Relaxed point defects in PdSn2 (I41/acd)

Each is one defect in a periodic cell, named by the atoms that it adds and removes. Nearby atoms may have rearranged, and its site needn't be the most stable one. Unless it was free, the lattice is the bulk crystal's, which may come from another functional.

One interstitial H atom (HPd16Sn32), relaxed in r2SCAN with the lattice free:
49
Lattice="6.532 6.5323 0 6.5598 -6.56 0 -3.2799 3.28 -12.3375" pbc="T T T"
Pd 3.262 1.603 -10.713
Pd -0.037 4.898 -10.707
Pd 6.559 4.908 -10.707
Pd 3.26 8.203 -10.713
Sn 4.309 -0.609 -9.257
Sn 7.852 0.312 -9.258
Sn 1.039 0.592 -9.256
H 6.541 1.623 -9.267
Sn -1.049 2.682 -9.256
Sn 5.23 2.934 -9.258
Sn 2.175 3.817 -9.256
Sn 8.773 3.855 -9.257
Sn 4.347 5.989 -9.256
Pd 6.52 -1.654 -7.801
Pd 3.257 1.604 -7.807
Pd 9.825 1.642 -7.807
Pd 6.562 4.9 -7.801
Sn 4.921 -3.281 -6.154
Sn 1.629 -0.005 -6.154
Sn 4.9 -0.006 -6.173
Sn 1.631 3.267 -6.161
Sn 8.182 3.252 -6.173
Sn 4.891 6.539 -6.161
Sn 8.168 -0.008 -6.131
Sn 4.914 3.254 -6.131
Pd 3.275 -1.643 -4.533
Pd -0.005 1.637 -4.516
Pd 6.541 1.623 -4.508
Pd 3.261 4.903 -4.534
Sn 5.506 -2.692 -3.089
Sn 1.044 -0.595 -3.089
Sn 7.578 -0.621 -3.087
Sn 4.306 0.59 -3.088
Sn 10.854 0.578 -3.087
Sn 2.228 2.668 -3.087
Sn 8.776 2.656 -3.088
Sn 5.504 3.867 -3.087
Pd 9.821 -1.657 -1.664
Pd 3.275 -1.643 -1.661
Pd 6.555 -4.923 -1.644
Pd 6.541 1.623 -1.638
Sn 4.917 -3.278 -0.023
Sn 8.191 -3.298 -0.003
Sn 1.633 -0.009 -0.023
Sn 4.904 -0.008 -0.014
Sn 8.189 -0.03 -0.044
Sn 11.451 -0.016 -0.003
Sn 4.893 3.276 -0.044
Sn 8.178 3.254 -0.014
